Relaxed surfaces of Ti5N4Sn2 (P-6m2)

Miller indices refer to the conventional cell with roughly a = 3.0 Å, c = 17.4 Å. A slab's termination, or an adsorbate's site, needn't be the most stable one. Unless it was free, the lattice is the bulk crystal's, which may come from another functional.

A (0001) slab (4 N, 2 Sn and 5 Ti atoms), relaxed in r2SCAN:
11
Lattice="3.0283 0 0 -1.5142 2.6226 0 0 0 29.0883" pbc="T T F"
Sn 1.514 0.874 7.225
Ti 0 1.748 9.728
N 0 0 10.832
Ti 1.514 0.874 12.068
N 0 1.748 13.257
Ti 0 0 14.544
N 0 1.748 15.831
Ti 1.514 0.874 17.02
N 0 0 18.256
Ti 0 1.748 19.36
Sn 1.514 0.874 21.863

A (10-10) slab (20 N, 10 Sn and 25 Ti atoms), relaxed in r2SCAN with the first 29 atoms held:
55
Lattice="3.0283 0 0 0 17.413 0 0 0 29.5614" pbc="T T F"
Ti 1.514 2.477 11.721
Sn 1.514 7.194 11.721
Sn 1.514 10.219 11.721
Ti 1.514 14.936 11.721
Ti 0 0 12.595
N 0 3.694 12.595
N 0 13.719 12.595
N 1.514 1.295 13.469
Ti 1.514 4.849 13.469
Ti 1.514 12.564 13.469
N 1.514 16.118 13.469
Ti 0 2.477 14.344
Sn 0 7.194 14.344
Sn 0 10.219 14.344
Ti 0 14.936 14.344
Ti 1.514 0 15.218
N 1.514 3.694 15.218
N 1.514 13.719 15.218
N 0 1.295 16.092
Ti 0 4.849 16.092
Ti 0 12.564 16.092
N 0 16.118 16.092
Ti 1.514 2.477 16.966
Sn 1.514 7.194 16.966
Sn 1.514 10.219 16.966
Ti 1.514 14.936 16.966
Ti 0 0 17.84
N 0 3.694 17.84
N 0 13.719 17.84
Ti 0 0 7.756
N 1.514 1.333 8.282
N 1.514 16.08 8.282
Ti 0 2.435 9.251
Ti 0 14.978 9.251
Ti 1.514 0 10.038
N 1.514 3.742 9.97
N 1.514 13.671 9.97
N 0 1.303 10.872
Ti 0 4.807 10.87
Ti 0 12.606 10.87
N 0 16.11 10.872
N 1.514 1.326 18.664
Ti 1.514 4.919 18.687
Ti 1.514 12.494 18.687
N 1.514 16.087 18.664
Ti 0 2.559 19.445
Ti 0 14.854 19.445
Sn 0 7.229 19.916
Sn 0 10.184 19.916
N 1.514 3.645 20.476
N 1.514 13.768 20.476
Ti 0 4.765 21.19
Ti 0 12.648 21.19
Sn 1.514 6.835 22.81
Sn 1.514 10.578 22.81

A (10-11) slab (20 N, 10 Sn and 25 Ti atoms), relaxed in r2SCAN with the first 30 atoms held:
55
Lattice="3.0283 0 0 1.5142 17.6094 0 0 0 30.4671" pbc="T T F"
Ti 1.514 1.798 12.041
N 1.514 13.175 11.987
Ti 1.514 16.828 12.537
Sn 1.514 6.463 12.744
Ti 3.028 11.903 12.679
N 3.028 2.872 13.087
Sn 1.514 9.454 13.194
N 3.028 15.417 13.208
N 1.514 0.369 13.594
Ti 1.514 14.119 13.897
Ti 1.514 3.884 14.123
Ti 3.028 1.407 14.634
N 3.028 12.785 14.58
Ti 3.028 16.438 15.13
Sn 3.028 6.072 15.337
Ti 1.514 11.512 15.272
N 1.514 2.481 15.68
Sn 3.028 9.063 15.788
N 1.514 15.027 15.802
N 1.514 17.588 16.187
Ti 3.028 13.728 16.49
Ti 3.028 3.493 16.717
Ti 1.514 1.017 17.228
N 1.514 12.394 17.173
Ti 1.514 16.047 17.723
Sn 1.514 5.682 17.93
Ti 3.028 11.122 17.866
N 3.028 2.091 18.274
Sn 1.514 8.673 18.381
N 3.028 14.636 18.395
Ti 1.514 17.57 7.764
N 3.028 16.188 8.086
N 1.514 1.203 8.482
Ti 1.514 14.971 8.895
N 3.028 13.578 9.38
Ti 3.028 2.145 9.598
Ti 3.028 17.224 10.025
Ti 1.514 12.424 10.088
Sn 3.028 9.909 10.241
N 1.514 3.321 10.503
N 1.514 15.804 10.673
N 3.028 0.771 11.029
Ti 3.028 14.477 11.388
Ti 3.028 4.234 11.549
N 3.028 17.233 18.723
Ti 1.514 13.291 18.952
Ti 1.514 3.176 19.293
Ti 3.028 0.714 19.67
N 3.028 12.04 19.799
Ti 1.514 10.77 20.265
N 1.514 1.625 20.845
Sn 3.028 5.338 20.957
Sn 3.028 8.497 21.487
Ti 3.028 2.605 21.721
Sn 1.514 4.117 23.772

A (10-12) slab (20 N, 10 Sn and 25 Ti atoms), relaxed in r2SCAN with the first 33 atoms held:
55
Lattice="3.0283 0 0 0 18.1858 0 0 0 31.0048" pbc="T T F"
Ti 1.514 11.778 11.811
Sn 0 9.28 11.971
Ti 0 3.635 12.097
Ti 1.514 1.111 12.25
Ti 0 16.673 12.372
N 1.514 15.181 12.836
Ti 0 13.797 13.332
N 0 2.024 13.438
Sn 1.514 5.628 13.61
N 1.514 17.661 13.583
N 1.514 12.379 13.818
Ti 0 11.021 14.322
Sn 1.514 8.524 14.483
Ti 1.514 2.878 14.608
Ti 0 0.354 14.761
Ti 1.514 15.917 14.883
N 0 14.424 15.347
Ti 1.514 13.041 15.843
N 1.514 1.268 15.949
Sn 0 4.871 16.121
N 0 16.905 16.094
N 0 11.623 16.329
Ti 1.514 10.265 16.833
Sn 0 7.767 16.994
Ti 0 2.122 17.119
Ti 1.514 17.784 17.272
Ti 0 15.16 17.395
N 1.514 13.668 17.858
Ti 0 12.285 18.354
N 0 0.512 18.46
Sn 1.514 4.115 18.632
N 1.514 16.148 18.605
N 1.514 10.867 18.84
Ti 0 18.092 7.761
N 1.514 16.677 7.88
Ti 0 15.358 8.507
N 1.514 1.032 8.649
N 1.514 13.907 8.787
Sn 1.514 10.149 9.135
Ti 0 12.664 9.318
Ti 0 1.814 9.887
Ti 1.514 17.424 9.946
N 0 15.922 10.384
N 1.514 2.854 10.945
Ti 1.514 14.5 10.904
N 0 0.242 11.102
N 0 13.113 11.308
Ti 0 9.546 19.156
Ti 1.514 1.399 19.626
Ti 0 17.1 19.634
Sn 1.514 7.057 19.915
N 1.514 17.831 20.929
Sn 0 3.289 21.598
Ti 0 0.444 21.954
Sn 1.514 1.55 24.221

A (10-12) slab (28 N, 14 Sn and 35 Ti atoms), relaxed in r2SCAN with the first 33 atoms held:
77
Lattice="3.0283 0 0 0 18.1858 0 0 0 36.0271" pbc="T T F"
Ti 0 11.021 14.322
Sn 1.514 8.524 14.483
Ti 1.514 2.878 14.608
Ti 0 0.354 14.761
Ti 1.514 15.917 14.883
N 0 14.424 15.347
Ti 1.514 13.041 15.843
N 1.514 1.268 15.949
Sn 0 4.871 16.121
N 0 16.905 16.094
N 0 11.623 16.329
Ti 1.514 10.265 16.833
Sn 0 7.767 16.994
Ti 0 2.122 17.119
Ti 1.514 17.784 17.272
Ti 0 15.16 17.395
N 1.514 13.668 17.858
Ti 0 12.285 18.354
N 0 0.512 18.46
Sn 1.514 4.115 18.632
N 1.514 16.148 18.605
N 1.514 10.867 18.84
Ti 0 9.508 19.344
Sn 1.514 7.011 19.505
Ti 1.514 1.365 19.63
Ti 0 17.027 19.783
Ti 1.514 14.404 19.906
N 0 12.911 20.369
Ti 1.514 11.528 20.866
N 1.514 17.941 20.971
Sn 0 3.358 21.144
N 0 15.392 21.116
N 0 10.11 21.351
Ti 0 18.088 7.812
N 1.514 16.68 7.927
Ti 0 15.373 8.557
N 1.514 1.018 8.704
N 1.514 13.932 8.826
Sn 1.514 10.209 9.036
Ti 0 12.689 9.331
Ti 0 1.768 9.945
Ti 1.514 17.417 10.01
N 0 15.927 10.442
N 1.514 2.802 10.975
Ti 1.514 14.509 10.955
N 0 0.241 11.184
N 0 13.106 11.322
Sn 0 9.165 11.634
Ti 1.514 11.765 11.799
Ti 0 3.604 12.096
Ti 1.514 1.137 12.382
Ti 0 16.666 12.439
N 1.514 15.168 12.901
Sn 1.514 5.761 13.221
Ti 0 13.747 13.36
N 0 2.067 13.469
N 1.514 17.645 13.618
N 1.514 12.337 13.812
Ti 1.514 8.694 21.805
Ti 0 0.646 22.157
Ti 1.514 16.312 22.236
Sn 0 6.127 22.269
Ti 0 13.629 22.412
N 1.514 12.115 22.828
Ti 0 10.713 23.219
N 1.514 14.649 23.52
N 0 17.222 23.457
N 1.514 9.373 23.884
Sn 1.514 2.636 24.027
Ti 0 8.081 24.217
Ti 0 15.58 24.587
Ti 1.514 18.038 24.668
Sn 1.514 5.649 25.206
N 1.514 16.246 25.905
Sn 0 1.643 26.771
Ti 0 16.989 26.971
Sn 1.514 17.861 29.327

A (20-21) slab (36 N, 18 Sn and 45 Ti atoms), relaxed in r2SCAN with the first 47 atoms held:
99
Lattice="3.0283 0 0 1.5142 34.9246 0 0 0 29.0118" pbc="T T F"
Ti 3.028 12.266 11.78
Ti 1.514 2.141 11.895
N 3.028 15.81 12.047
Sn 1.514 6.846 12.249
N 3.028 18.393 12.242
N 1.514 30.847 12.303
Sn 1.514 9.862 12.476
Ti 3.028 21.937 12.509
Ti 1.514 34.531 12.58
Ti 1.514 14.566 12.83
N 3.028 3.29 12.858
Ti 3.028 29.63 13.088
Ti 1.514 19.505 13.202
N 3.028 33.173 13.355
N 1.514 0.832 13.549
N 3.028 13.286 13.611
Sn 1.514 24.209 13.556
Ti 1.514 4.376 13.816
Sn 1.514 27.226 13.784
Ti 3.028 16.97 13.888
Ti 1.514 31.93 14.138
N 3.028 20.654 14.165
Ti 1.514 12.069 14.396
Ti 3.028 1.944 14.51
N 1.514 15.613 14.662
Sn 3.028 6.649 14.864
N 1.514 18.196 14.857
N 3.028 30.65 14.918
Sn 3.028 9.665 15.091
Ti 1.514 21.74 15.124
Ti 3.028 34.334 15.196
Ti 3.028 14.369 15.445
N 1.514 3.093 15.473
Ti 1.514 29.433 15.703
Ti 3.028 19.308 15.817
N 1.514 32.977 15.97
N 3.028 0.635 16.165
N 1.514 13.089 16.226
Sn 3.028 24.013 16.172
Ti 3.028 4.179 16.431
Sn 3.028 27.029 16.399
Ti 1.514 16.773 16.503
N 1.514 20.457 16.781
Ti 3.028 31.733 16.753
Ti 3.028 11.872 17.011
Ti 1.514 1.747 17.125
N 3.028 15.416 17.278
Ti 1.514 34.903 7.769
N 3.028 33.541 8.202
N 1.514 1.269 8.385
Ti 3.028 17.333 9.051
Ti 1.514 32.387 9.1
Ti 3.028 2.293 9.43
N 1.514 15.963 9.479
N 1.514 18.625 9.68
N 3.028 31.041 9.699
Ti 3.028 34.733 10.049
N 1.514 3.541 10.244
Ti 3.028 14.783 10.363
Ti 1.514 29.894 10.467
Sn 3.028 24.468 10.607
Ti 3.028 19.662 10.733
Sn 3.028 27.477 10.771
N 1.514 33.356 10.799
N 3.028 1.038 10.962
N 1.514 13.418 10.981
Ti 3.028 4.529 11.22
Ti 1.514 17.166 11.324
N 1.514 20.892 11.567
Ti 3.028 32.086 11.613
N 3.028 18.043 17.416
N 1.514 30.41 17.517
Ti 3.028 21.614 17.721
Sn 1.514 6.466 17.767
Ti 1.514 34.116 17.826
Ti 1.514 14.137 17.923
Sn 1.514 9.451 18.018
N 3.028 2.916 18.071
Ti 1.514 19.205 18.295
Ti 3.028 29.141 18.286
N 3.028 32.722 18.538
N 1.514 0.433 18.71
N 3.028 12.98 18.88
Ti 1.514 3.995 19.082
Sn 1.514 23.82 19.101
Ti 1.514 31.422 19.213
Sn 1.514 26.752 19.336
N 3.028 20.206 19.406
Ti 1.514 11.808 19.501
Ti 3.028 1.589 19.57
Ti 1.514 21.27 20.203
N 3.028 30.275 20.164
N 1.514 2.547 20.718
Sn 3.028 6.283 20.784
Ti 1.514 29.105 20.796
Sn 3.028 9.673 20.981
Ti 3.028 3.601 21.436
Sn 3.028 23.223 21.962
Sn 3.028 26.92 22.258

A (20-23) slab (36 N, 18 Sn and 45 Ti atoms), relaxed in r2SCAN with the first 44 atoms held:
99
Lattice="3.0283 0 0 1.5142 35.7037 0 0 0 28.3642" pbc="T T F"
N 1.514 12.804 11.793
N 3.028 33.092 11.895
Ti 1.514 21.522 11.97
N 3.028 2.448 12.142
Sn 1.514 6.054 12.061
Ti 3.028 19.015 12.3
Ti 3.028 11.484 12.391
Ti 1.514 31.747 12.488
N 3.028 35.619 12.466
Ti 1.514 16.407 12.607
Sn 1.514 9.004 12.727
N 3.028 30.366 13.072
Ti 1.514 3.382 13.249
N 3.028 14.951 13.174
Sn 3.028 23.617 13.34
N 1.514 20.01 13.421
Ti 3.028 0.875 13.579
N 3.028 17.478 13.745
Ti 1.514 29.047 13.67
Ti 1.514 13.606 13.767
Ti 3.028 33.97 13.886
Sn 3.028 26.567 14.006
N 3.028 12.226 14.351
Ti 3.028 20.944 14.528
N 1.514 32.514 14.454
Sn 3.028 5.476 14.619
N 1.514 1.87 14.7
Ti 1.514 10.906 14.949
Ti 1.514 18.437 14.858
Ti 3.028 31.169 15.046
N 1.514 35.041 15.024
Ti 3.028 15.829 15.165
Sn 3.028 8.427 15.285
N 1.514 29.789 15.63
N 1.514 14.373 15.733
Ti 3.028 2.804 15.808
Sn 1.514 23.039 15.898
N 3.028 19.433 15.979
Ti 1.514 0.297 16.137
Ti 3.028 28.469 16.228
Ti 3.028 13.028 16.325
N 1.514 16.9 16.303
Ti 1.514 33.392 16.444
Sn 1.514 25.989 16.564
N 1.514 0.86 7.767
Ti 1.514 17.503 7.906
N 3.028 16.103 8.126
Ti 3.028 1.751 8.571
N 3.028 18.691 8.715
Ti 1.514 14.826 8.842
Ti 3.028 35.051 9.009
N 3.028 13.402 9.222
N 1.514 33.636 9.314
N 1.514 3.045 9.642
Sn 3.028 9.681 9.818
Ti 1.514 12.2 9.843
Ti 1.514 19.555 9.9
N 3.028 0.455 10.026
Ti 3.028 16.997 10.134
Ti 3.028 32.386 10.051
Sn 1.514 24.323 10.474
N 1.514 30.958 10.492
Ti 3.028 3.884 10.682
N 1.514 15.526 10.675
N 3.028 20.639 10.896
Ti 1.514 1.475 11.126
Sn 1.514 27.277 11.068
Ti 3.028 29.715 11.105
N 1.514 18.069 11.222
Ti 3.028 14.149 11.289
Ti 1.514 34.543 11.38
N 1.514 11.646 16.89
N 3.028 31.91 16.959
Ti 1.514 20.439 17.065
N 3.028 1.315 17.24
Ti 3.028 17.916 17.341
Sn 1.514 4.874 17.473
Ti 3.028 10.311 17.486
Ti 1.514 30.537 17.465
N 3.028 34.476 17.511
Ti 1.514 15.159 17.577
Sn 1.514 7.79 18.174
N 3.028 29.247 18.226
N 3.028 13.944 18.26
Ti 1.514 2.233 18.405
N 1.514 18.823 18.533
Ti 1.514 35.487 18.531
Ti 1.514 27.946 18.607
Ti 1.514 12.489 18.716
Sn 3.028 22.483 18.857
N 3.028 11.203 19.485
Ti 3.028 19.722 19.475
Sn 3.028 25.586 19.628
N 1.514 0.559 19.809
Ti 1.514 9.953 19.938
Sn 3.028 4.251 20.421
Ti 3.028 1.498 20.67
Sn 3.028 7.623 21.122
Sn 1.514 21.109 21.608

A (10-13) slab (20 N, 10 Sn and 25 Ti atoms), relaxed in r2SCAN with the first 33 atoms held:
55
Lattice="3.0283 0 0 1.5142 19.108 0 0 0 31.2053" pbc="T T F"
Ti 1.514 16.948 12.13
Ti 1.514 0.457 12.353
N 3.028 15.408 12.393
Ti 3.028 2.979 12.533
Ti 1.514 13.971 12.704
N 3.028 12.502 12.999
Sn 3.028 8.592 13.151
Ti 1.514 11.089 13.32
N 3.028 17.769 13.46
N 3.028 1.207 13.651
Sn 1.514 4.756 14.295
Ti 3.028 15.868 14.52
Ti 1.514 18.485 14.743
N 1.514 14.328 14.783
Ti 1.514 1.899 14.923
Ti 3.028 12.892 15.093
N 1.514 11.422 15.389
Sn 1.514 7.513 15.541
Ti 3.028 10.009 15.71
N 1.514 16.689 15.85
N 1.514 0.127 16.041
Sn 3.028 3.676 16.685
Ti 1.514 14.789 16.91
Ti 3.028 17.405 17.133
N 3.028 13.248 17.173
Ti 3.028 0.82 17.313
Ti 1.514 11.812 17.483
N 3.028 10.342 17.779
Sn 3.028 6.433 17.931
Ti 1.514 8.93 18.1
N 3.028 15.609 18.24
N 1.514 18.155 18.431
Sn 1.514 2.596 19.075
N 3.028 17.56 7.676
Ti 1.514 18.978 7.746
Sn 3.028 10.968 8.013
Ti 1.514 16.171 8.126
N 3.028 14.703 8.213
Ti 1.514 13.402 8.569
N 1.514 0.865 8.776
Ti 3.028 18.023 9.824
Ti 3.028 1.473 10.106
N 1.514 16.475 10.061
Ti 3.028 14.999 10.389
Sn 1.514 9.576 10.463
N 1.514 13.561 10.6
Ti 3.028 12.171 10.934
N 1.514 18.86 11.101
N 1.514 2.361 11.292
Ti 1.514 16.406 19.381
Ti 3.028 18.861 19.697
N 3.028 16.951 20.765
Sn 3.028 1.355 21.924
Ti 1.514 17.595 21.89
Sn 3.028 18.382 24.288
